Relaxed crystal structures

Ca2CrOsO6 (P21/c), relaxed in PBE:
{"group": "P2_1/n", "cell": {"a": 5.374, "b": 5.493, "c": 7.661, "beta": 89.9}, "sites": [["Ca", "4e", 0.9888, 0.0495, 0.2492], ["Cr", "2c", 0.5, 0, 0.5], ["Os", "2b", 0.5, 0, 0], ["O", "4e", 0.084, 0.4796, 0.2489], ["O", "4e", 0.7052, 0.2935, 0.0438], ["O", "4e", 0.2034, 0.2074, 0.957]]}

SrCrHO2 (P4/mmm), relaxed in PBE:
{"group": "P4/mmm", "cell": {"a": 3.914, "c": 3.634}, "sites": [["Sr", "1d", 0.5, 0.5, 0.5], ["Cr", "1a", 0, 0, 0], ["O", "2f", 0, 0.5, 0], ["H", "1b", 0, 0, 0.5]]}

SrCrHO2 (Pmma), relaxed in PBE:
{"group": "Pmma", "cell": {"a": 5.402, "b": 3.915, "c": 5.342}, "sites": [["Sr", "2f", 0.25, 0.5, 0.7274], ["Cr", "2e", 0.25, 0, 0.2441], ["O", "2f", 0.25, 0.5, 0.2144], ["O", "2c", 0, 0, 0.5], ["H", "2a", 0, 0, 0]]}

SrCrHO2 (P3121), relaxed in PBE:
{"group": "P3_121", "cell": {"a": 5.44, "c": 6.698}, "sites": [["Sr", "3b", 0.3446, 0, "5/6"], ["Cr", "3a", 0.3386, 0, "1/3"], ["H", "3b", 0.857, 0, "5/6"], ["O", "6c", 0.5052, 0.8602, 0.1466]]}

SrLaCrO4 (I4mm), relaxed in PBE:
{"group": "I4mm", "cell": {"a": 3.88, "c": 12.475}, "sites": [["Cr", "2a", 0, 0, 0], ["Sr", "2a", 0, 0, 0.3601], ["La", "2a", 0, 0, 0.6429], ["O", "2a", 0, 0, 0.1648], ["O", "2a", 0, 0, 0.8324], ["O", "4b", 0, 0.5, 0.0064]]}

Sr3Cr2H2O5 (I4/mmm), relaxed in PBE:
{"group": "I4/mmm", "cell": {"a": 3.948, "c": 20.412}, "sites": [["Sr", "2b", 0, 0, 0.5], ["Sr", "4e", 0, 0, 0.3283], ["Cr", "4e", 0, 0, 0.0932], ["O", "2a", 0, 0, 0], ["O", "8g", 0, 0.5, 0.0998], ["H", "4e", 0, 0, 0.1957]]}

CaLaCrO4 (Aem2), relaxed in PBE:
{"group": "Aem2", "cell": {"a": 5.518, "b": 5.421, "c": 12.082}, "sites": [["Cr", "4c", 0.2507, 0.25, 0], ["Ca", "4c", 0.2314, 0.25, 0.3648], ["La", "4c", 0.2606, 0.25, 0.648], ["O", "4c", 0.2905, 0.25, 0.1746], ["O", "4c", 0.2026, 0.25, 0.8362], ["O", "4a", 0, 0, 0.0172], ["O", "4b", 0.5, 0, 0.9913]]}

BaCrHO2 (Cmcm), relaxed in PBE:
{"group": "Cmcm", "cell": {"a": 5.703, "b": 9.859, "c": 9.167}, "sites": [["Ba", "4a", 0, 0, 0], ["Ba", "4c", 0, 0.3414, 0.25], ["Cr", "8f", 0, 0.3256, 0.6137], ["O", "4b", 0, 0.5, 0], ["O", "8d", 0.25, 0.25, 0], ["O", "4c", 0, 0.169, 0.75], ["H", "8g", 0.2044, 0.3971, 0.75]]}

SrCrHO2 (C2221), relaxed in PBE:
{"group": "C222_1", "cell": {"a": 5.502, "b": 9.574, "c": 8.957}, "sites": [["Sr", "4a", 0.0104, 0, 0], ["Sr", "4b", 0, 0.3486, 0.25], ["Cr", "8c", 0.9821, 0.3251, 0.6164], ["O", "4a", 0.5273, 0, 0], ["O", "8c", 0.295, 0.2548, 0.9813], ["O", "4b", 0, 0.8432, 0.25], ["H", "8c", 0.2165, 0.3971, 0.7373]]}
